Relaxed structures from a DFT study of the As vacancy at the Ga core of the 30° Shockley partial in GaAs (F-43m)

They can include metastable forms and reference structures, such as a clean host or a free molecule. Learned potentials proposed many of the starting structures, and made any amorphous part.

The defect in the perfect supercell (As287Ga288, charge -3), relaxed in r2SCAN:
575
Lattice="20.8284 -19.6372 0 20.8284 19.6372 0 0 0 16.0337" pbc="T T T"
As 23.134 -13.918 -0.002
Ga 25.448 -13.092 0.001
As 25.453 -10.643 0.005
Ga 20.824 -9.824 0.001
Ga 27.769 -9.815 0.003
As 20.827 -7.368 0.004
As 27.767 -7.375 0.01
Ga 16.199 -6.545 0.001
Ga 23.146 -6.549 0.006
As 16.198 -4.088 0.002
As 23.143 -4.094 0.007
As 30.048 -4.104 0.011
Ga 11.568 -3.266 -0.001
Ga 18.515 -3.272 0.004
Ga 25.467 -3.282 0.004
As 11.569 -0.81 0.001
As 18.515 -0.816 0.005
As 25.465 -0.824 0.003
Ga 13.884 0.011 0.003
Ga 20.835 -0.002 0.004
As 6.939 2.462 -0.001
As 13.885 2.465 0.005
As 20.832 2.453 0.004
Ga 9.252 3.29 0.002
Ga 16.201 3.287 0.006
Ga 23.151 3.268 0.001
As 9.258 5.741 0.005
As 16.198 5.738 0.008
As 23.146 5.724 0
Ga 11.571 6.578 0.008
Ga 18.515 6.555 0.004
As 11.576 9.024 0.009
As 18.513 9.004 0.001
Ga 13.893 9.843 0.021
Ga 20.825 9.823 -0.001
As 13.903 12.267 0.045
Ga 16.186 13.118 0.028
As 33.486 -4.083 1.834
Ga 35.816 -3.338 1.906
Ga 31.291 -0.091 1.912
Ga 19.649 -16.382 1.993
As 19.662 -13.922 1.999
As 26.612 -13.907 2.006
Ga 15.037 -13.108 1.993
Ga 21.975 -13.098 2.002
As 15.04 -10.646 1.999
As 21.982 -10.642 2.006
As 28.933 -10.628 2.011
Ga 10.415 -9.82 1.999
Ga 17.353 -9.825 2.002
Ga 24.298 -9.82 2.008
Ga 31.252 -9.786 2.012
As 10.414 -7.362 2
As 17.355 -7.367 2.005
As 24.3 -7.367 2.013
As 31.255 -7.345 2.001
Ga 12.727 -6.543 2.002
Ga 19.671 -6.548 2.008
Ga 26.622 -6.549 2.011
Ga 33.591 -6.516 2.026
As 5.78 -4.088 1.996
As 12.727 -4.087 2.004
As 19.67 -4.092 2.01
As 26.606 -4.096 2.018
Ga 8.093 -3.268 2
Ga 15.042 -3.267 2.007
Ga 21.99 -3.278 2.011
Ga 28.934 -3.291 2.004
As 35.842 -0.86 1.954
As 1.137 -0.825 1.988
As 8.095 -0.812 2.001
As 15.041 -0.812 2.008
As 21.99 -0.822 2.009
As 28.94 -0.833 1.997
Ga 3.45 -0.004 1.995
Ga 10.409 0.011 2.005
Ga 17.359 0.006 2.009
Ga 24.312 -0.01 2.006
Ga 38.143 -0.035 1.974
As 24.306 2.448 2.006
As 31.25 2.398 1.977
As 38.169 2.431 1.987
As 3.461 2.452 1.999
As 10.412 2.465 2.007
As 17.357 2.46 2.011
Ga 33.555 3.235 1.973
Ga 5.775 3.277 2.003
Ga 12.726 3.29 2.01
Ga 19.675 3.274 2.008
Ga 26.625 3.261 2
As 12.729 5.741 2.011
As 19.673 5.727 2.007
As 26.618 5.721 2.002
As 33.555 5.704 1.991
Ga 21.988 6.545 2.005
Ga 28.933 6.542 2
Ga 8.099 6.561 2.01
Ga 15.048 6.558 2.022
As 15.047 9.001 2.024
As 21.987 8.999 2.002
As 28.929 9 2
Ga 17.358 9.827 2.009
Ga 24.299 9.818 2.001
As 17.37 12.273 2.009
As 24.299 12.273 1.997
Ga 19.668 13.092 2.006
Ga 26.609 13.093 1.998
As 19.63 15.543 1.96
Ga 21.945 16.356 1.983
As 36.998 -4.095 3.949
Ga 32.437 -3.314 3.927
As 20.817 -17.191 3.999
Ga 23.128 -16.368 4.003
As 16.194 -13.922 4
As 23.138 -13.912 4.007
Ga 18.506 -13.101 4.003
Ga 25.453 -13.088 4.01
As 11.571 -10.645 4.001
As 18.511 -10.643 4.007
As 25.459 -10.635 4.014
Ga 13.884 -9.824 4.003
Ga 20.826 -9.822 4.01
Ga 27.778 -9.811 4.015
As 13.884 -7.365 4.006
As 20.828 -7.366 4.014
As 27.78 -7.36 4.019
Ga 9.255 -6.542 4.003
Ga 16.199 -6.546 4.009
Ga 23.147 -6.549 4.017
Ga 30.107 -6.546 4.009
As 9.255 -4.086 4.003
As 16.199 -4.089 4.012
As 23.141 -4.094 4.021
As 30.097 -4.094 4.013
Ga 4.612 -3.272 3.997
Ga 11.568 -3.266 4.007
Ga 18.517 -3.272 4.015
Ga 25.463 -3.283 4.021
As 4.618 -0.817 4
As 11.568 -0.811 4.009
As 18.515 -0.816 4.015
As 25.468 -0.826 4.012
As 32.4 -0.849 3.974
As 39.323 -0.831 3.984
Ga 6.932 0.005 4.005
Ga 13.883 0.011 4.012
Ga 20.835 -0.004 4.013
Ga 27.794 -0.017 4
Ga 34.713 -0.037 3.966
Ga 41.632 -0.013 3.994
As 27.78 2.443 4.004
As 34.708 2.431 3.988
As 6.938 2.46 4.008
As 13.884 2.464 4.015
As 20.832 2.451 4.012
Ga 30.106 3.238 3.983
Ga 9.253 3.285 4.011
Ga 16.202 3.28 4.019
Ga 23.151 3.267 4.01
Ga 37.017 3.252 3.992
As 9.257 5.737 4.015
As 16.202 5.729 4.025
As 23.146 5.723 4.008
As 30.09 5.706 3.996
Ga 18.517 6.549 4.014
Ga 25.462 6.54 4.005
Ga 32.402 6.53 3.995
Ga 11.573 6.565 4.017
As 11.573 9.013 4.02
As 18.517 8.999 4.012
As 25.46 8.997 4.004
Ga 13.891 9.835 4.026
Ga 20.829 9.819 4.008
Ga 27.772 9.82 4.002
As 13.883 12.28 4.045
As 20.834 12.272 4.007
As 27.771 12.276 4.002
Ga 16.198 13.092 4.006
Ga 23.141 13.091 4.004
As 23.128 15.546 3.988
Ga 18.483 16.346 3.977
Ga 19.659 -16.374 6.005
As 19.667 -13.915 6.008
As 26.614 -13.904 6.016
Ga 15.04 -13.101 6.005
Ga 21.98 -13.093 6.012
As 15.041 -10.641 6.008
As 21.987 -10.637 6.015
As 28.934 -10.625 6.024
Ga 10.415 -9.822 6.004
Ga 17.355 -9.822 6.011
Ga 24.304 -9.815 6.019
Ga 31.254 -9.798 6.029
As 10.413 -7.363 6.007
As 17.357 -7.364 6.014
As 24.309 -7.361 6.022
As 31.251 -7.35 6.033
Ga 12.727 -6.544 6.01
Ga 19.674 -6.547 6.019
Ga 26.633 -6.545 6.028
As 5.782 -4.088 6.001
As 12.725 -4.087 6.012
As 19.673 -4.091 6.021
As 26.633 -4.091 6.025
As 33.544 -4.083 6.013
Ga 8.094 -3.267 6.006
Ga 15.04 -3.267 6.015
Ga 21.994 -3.277 6.027
Ga 28.965 -3.287 6.032
Ga 35.863 -3.295 5.971
As 1.146 -0.821 6
As 8.095 -0.812 6.01
As 15.04 -0.812 6.017
As 21.992 -0.821 6.018
As 28.94 -0.828 6.013
As 35.86 -0.832 5.991
Ga 3.457 -0.001 6.005
Ga 10.409 0.011 6.014
Ga 17.358 0.005 6.02
Ga 24.314 -0.009 6.016
Ga 31.267 -0.033 5.993
Ga 38.17 -0.02 5.995
As 24.308 2.448 6.014
As 31.247 2.434 6
As 38.177 2.443 6
As 3.465 2.455 6.008
As 10.412 2.465 6.017
As 17.357 2.458 6.024
Ga 5.779 3.28 6.013
Ga 12.727 3.29 6.02
Ga 19.676 3.272 6.017
Ga 26.628 3.262 6.01
Ga 33.561 3.252 5.996
As 12.728 5.741 6.025
As 19.676 5.723 6.017
As 26.619 5.721 6.008
As 33.556 5.715 6.002
Ga 21.99 6.543 6.013
Ga 28.936 6.538 5.998
Ga 8.102 6.561 6.02
Ga 15.045 6.563 6.029
As 15.041 9.013 6.036
As 21.99 8.997 6.011
As 28.93 8.997 6.003
Ga 17.358 9.823 6.016
Ga 24.302 9.817 6.008
As 17.357 12.273 6.012
As 24.304 12.272 6.007
Ga 19.667 13.09 6.008
Ga 26.613 13.094 6.007
As 19.659 15.544 5.988
Ga 21.97 16.358 5.996
Ga 33.574 -6.532 6.053
As 20.822 -17.186 8.01
Ga 23.133 -16.364 8.014
As 16.198 -13.916 8.01
As 23.142 -13.908 8.017
Ga 18.51 -13.096 8.014
Ga 25.457 -13.083 8.021
As 11.571 -10.638 8.009
As 18.515 -10.638 8.016
As 25.464 -10.63 8.024
Ga 13.885 -9.82 8.012
Ga 20.831 -9.818 8.02
Ga 27.783 -9.803 8.032
As 13.884 -7.362 8.014
As 20.835 -7.362 8.023
As 27.79 -7.352 8.037
Ga 9.256 -6.543 8.012
Ga 16.198 -6.544 8.017
Ga 23.157 -6.545 8.029
As 9.253 -4.087 8.012
As 16.196 -4.088 8.019
As 23.163 -4.09 8.029
As 37.021 -4.092 7.98
Ga 4.623 -3.271 8.005
Ga 11.567 -3.266 8.016
Ga 18.513 -3.272 8.022
Ga 25.495 -3.282 8.042
As 4.622 -0.815 8.011
As 11.568 -0.81 8.018
As 18.516 -0.817 8.023
As 25.469 -0.824 8.022
As 32.405 -0.831 8.012
As 39.332 -0.824 8.004
Ga 6.934 0.008 8.014
Ga 13.883 0.012 8.021
Ga 20.835 -0.001 8.022
Ga 27.794 -0.018 8.025
Ga 34.72 -0.023 8.015
Ga 41.641 -0.008 8.007
As 27.781 2.445 8.014
As 34.713 2.442 8.005
As 6.94 2.463 8.018
As 13.883 2.466 8.025
As 20.833 2.453 8.021
Ga 9.254 3.29 8.021
Ga 16.199 3.289 8.028
Ga 23.152 3.268 8.018
Ga 30.096 3.268 8.004
Ga 37.023 3.26 8.009
As 9.259 5.742 8.026
As 16.197 5.743 8.037
As 23.148 5.724 8.017
As 30.087 5.728 8.005
Ga 18.517 6.547 8.02
Ga 25.464 6.541 8.013
Ga 32.403 6.54 8.007
Ga 11.574 6.574 8.03
As 11.576 9.023 8.04
As 18.518 8.995 8.017
As 25.46 8.998 8.013
Ga 20.829 9.818 8.014
Ga 27.774 9.817 8.009
Ga 13.892 9.854 8.048
As 20.831 12.271 8.012
As 27.772 12.274 8.011
Ga 16.199 13.093 8.018
Ga 23.14 13.09 8.009
As 23.143 15.546 7.999
Ga 18.5 16.354 7.998
Ga 30.118 -6.535 8.058
As 30.112 -4.083 8.05
Ga 32.449 -3.296 8.099
As 13.879 12.302 8.075
Ga 19.659 -16.372 10.015
As 19.67 -13.912 10.018
As 26.617 -13.899 10.026
Ga 15.042 -13.097 10.015
Ga 21.983 -13.09 10.021
As 15.042 -10.637 10.017
As 21.991 -10.633 10.024
As 28.942 -10.615 10.037
Ga 10.415 -9.82 10.015
Ga 17.356 -9.82 10.02
Ga 24.31 -9.81 10.031
Ga 31.259 -9.768 10.05
As 10.414 -7.362 10.017
As 17.357 -7.363 10.021
As 24.319 -7.356 10.033
Ga 12.727 -6.543 10.019
Ga 19.673 -6.546 10.024
As 5.781 -4.088 10.014
As 12.725 -4.086 10.02
As 19.671 -4.09 10.024
As 26.667 -4.082 10.048
Ga 8.093 -3.267 10.017
Ga 15.04 -3.267 10.023
Ga 21.99 -3.276 10.025
Ga 35.854 -3.317 9.999
As 1.147 -0.821 10.013
As 8.096 -0.811 10.019
As 15.041 -0.812 10.025
As 21.992 -0.82 10.025
As 28.944 -0.827 10.028
As 35.858 -0.838 10.022
Ga 3.457 0.001 10.015
Ga 10.409 0.014 10.023
Ga 17.358 0.006 10.026
Ga 24.314 -0.007 10.027
Ga 31.259 -0.003 10.021
Ga 38.159 -0.021 10.011
As 38.179 2.444 10.013
As 3.467 2.458 10.019
As 10.413 2.468 10.026
As 17.358 2.46 10.028
As 24.307 2.45 10.022
As 31.243 2.46 10.007
Ga 5.78 3.284 10.022
Ga 12.727 3.297 10.03
Ga 19.676 3.276 10.026
Ga 26.627 3.263 10.02
Ga 33.561 3.262 10.014
As 12.728 5.75 10.037
As 19.674 5.728 10.026
As 26.619 5.723 10.018
As 33.557 5.724 10.011
Ga 21.99 6.545 10.021
Ga 28.934 6.542 10.014
Ga 8.104 6.572 10.031
Ga 15.038 6.588 10.042
As 21.988 8.999 10.02
As 28.93 9 10.015
Ga 17.356 9.822 10.018
Ga 24.3 9.818 10.017
As 17.362 12.262 10.015
As 24.3 12.274 10.016
Ga 19.664 13.089 10.015
Ga 26.611 13.093 10.015
As 19.675 15.542 9.999
Ga 21.978 16.358 10.002
As 31.27 -7.324 10.071
Ga 26.646 -6.534 10.051
Ga 33.599 -6.474 10.118
Ga 29.026 -3.291 10.111
As 15.031 9.042 10.065
As 33.525 -4.029 10.191
As 20.819 -17.188 12.019
Ga 23.13 -16.363 12.023
As 16.201 -13.91 12.019
As 23.143 -13.906 12.026
Ga 18.51 -13.094 12.022
Ga 25.459 -13.078 12.031
As 11.571 -10.638 12.02
As 18.514 -10.637 12.024
As 25.472 -10.624 12.034
Ga 13.885 -9.82 12.021
Ga 20.828 -9.819 12.027
Ga 27.793 -9.785 12.047
As 13.885 -7.362 12.023
As 20.83 -7.364 12.028
As 27.82 -7.335 12.05
Ga 9.255 -6.543 12.021
Ga 16.2 -6.544 12.026
Ga 23.148 -6.546 12.032
As 9.254 -4.086 12.022
As 16.198 -4.088 12.027
As 23.142 -4.092 12.027
As 37.045 -4.106 11.977
Ga 4.616 -3.272 12.019
Ga 11.567 -3.265 12.025
Ga 18.516 -3.271 12.029
Ga 25.464 -3.282 12.028
As 4.622 -0.815 12.02
As 11.569 -0.81 12.027
As 18.515 -0.816 12.03
As 25.468 -0.823 12.028
As 32.397 -0.786 12.014
As 39.324 -0.83 12.015
Ga 6.934 0.009 12.023
Ga 13.884 0.012 12.029
Ga 20.835 -0.002 12.029
Ga 27.797 -0.016 12.038
Ga 41.628 -0.009 12.017
As 27.778 2.447 12.024
As 6.942 2.465 12.026
As 13.885 2.466 12.032
As 20.833 2.454 12.029
As 34.721 2.457 12.014
Ga 9.255 3.296 12.03
Ga 16.201 3.288 12.032
Ga 23.152 3.269 12.027
Ga 30.096 3.264 12.021
Ga 37.023 3.268 12.02
As 9.264 5.75 12.034
As 16.2 5.739 12.035
As 23.147 5.725 12.026
As 30.087 5.725 12.019
Ga 25.463 6.542 12.023
Ga 32.402 6.54 12.018
Ga 11.577 6.594 12.042
Ga 18.515 6.557 12.03
As 18.512 9.006 12.03
As 25.459 8.999 12.021
Ga 20.824 9.822 12.023
Ga 27.772 9.818 12.02
As 20.825 12.274 12.023
As 27.77 12.275 12.02
Ga 16.169 13.096 11.997
Ga 23.134 13.092 12.019
As 23.134 15.547 12.016
Ga 18.497 16.35 12.002
Ga 30.153 -6.475 12.11
As 30.272 -4.03 12.098
Ga 34.705 -0.005 12.05
As 11.584 9.044 12.053
Ga 13.877 9.948 12.072
As 13.834 12.402 12.19
Ga 32.762 -3.197 12.615
Ga 35.327 -3.649 13.748
Ga 19.635 -16.396 14.022
As 19.659 -13.93 14.025
As 26.624 -13.893 14.033
Ga 15.04 -13.098 14.023
Ga 21.972 -13.101 14.029
As 15.042 -10.639 14.026
As 21.981 -10.644 14.031
As 28.968 -10.593 14.043
Ga 10.415 -9.82 14.024
Ga 17.355 -9.821 14.028
Ga 24.298 -9.819 14.034
Ga 31.286 -9.686 14.05
As 10.414 -7.362 14.025
As 17.356 -7.364 14.03
As 24.301 -7.366 14.036
Ga 12.727 -6.543 14.028
Ga 19.673 -6.546 14.033
Ga 26.623 -6.545 14.038
As 5.78 -4.088 14.023
As 12.726 -4.086 14.029
As 19.671 -4.091 14.034
As 26.606 -4.092 14.029
Ga 8.093 -3.267 14.026
Ga 15.041 -3.267 14.031
Ga 21.991 -3.276 14.034
Ga 28.942 -3.315 14.021
As 35.801 -1.022 13.985
As 1.144 -0.823 14.019
As 8.095 -0.812 14.027
As 15.042 -0.812 14.033
As 21.99 -0.82 14.034
As 28.951 -0.837 14.03
Ga 38.076 -0.089 14.008
Ga 3.454 0.001 14.023
Ga 10.409 0.012 14.03
Ga 17.359 0.006 14.034
Ga 24.312 -0.009 14.031
Ga 31.285 -0.004 14.037
As 24.307 2.449 14.031
As 38.157 2.399 14.014
As 3.467 2.458 14.026
As 10.413 2.466 14.033
As 17.358 2.46 14.035
As 31.239 2.457 14.03
Ga 5.781 3.288 14.029
Ga 12.727 3.294 14.036
Ga 19.676 3.276 14.034
Ga 26.627 3.264 14.029
Ga 33.557 3.259 14.02
As 12.73 5.746 14.04
As 19.673 5.729 14.034
As 26.618 5.723 14.027
As 33.556 5.722 14.022
Ga 21.988 6.547 14.03
Ga 28.933 6.541 14.025
Ga 8.113 6.589 14.036
Ga 15.043 6.577 14.037
As 15.04 9.023 14.041
As 21.986 9.001 14.028
As 28.929 9 14.025
Ga 17.351 9.846 14.034
Ga 24.298 9.818 14.025
As 17.337 12.288 14.029
As 24.298 12.274 14.024
Ga 19.644 13.09 14.023
Ga 26.609 13.093 14.024
As 19.651 15.543 14.017
Ga 21.958 16.356 14.021
As 31.412 -7.231 14.072
Ga 33.731 -5.889 14.315
Ga 32.443 -3.647 15.445
As 36.894 -4.087 15.871
Ga 34.668 -0.092 15.948
As 20.811 -17.199 16.024
Ga 23.122 -16.373 16.028
As 16.191 -13.933 16.024
Ga 18.501 -13.107 16.027
As 11.571 -10.639 16.029
As 18.509 -10.646 16.032
Ga 13.884 -9.821 16.03
As 13.885 -7.363 16.032
Ga 9.255 -6.543 16.029
Ga 30.083 -6.54 16.005
As 9.254 -4.087 16.03
Ga 4.614 -3.272 16.026
As 32.403 -1.02 15.958
As 4.62 -0.816 16.027
As 39.306 -0.846 16.005
Ga 6.932 0.007 16.031
Ga 27.793 -0.021 16.021
Ga 41.614 -0.022 16.016
As 27.779 2.443 16.032
As 34.702 2.394 16.008
Ga 37.003 3.236 16.011
Ga 30.096 3.267 16.03
As 30.086 5.726 16.031
Ga 25.462 6.542 16.031
Ga 32.401 6.539 16.026
As 25.458 8.999 16.03
Ga 27.772 9.818 16.029
As 20.823 12.275 16.027
As 27.77 12.275 16.028
Ga 23.132 13.09 16.027
As 23.132 15.545 16.022
Ga 18.392 16.328 15.987
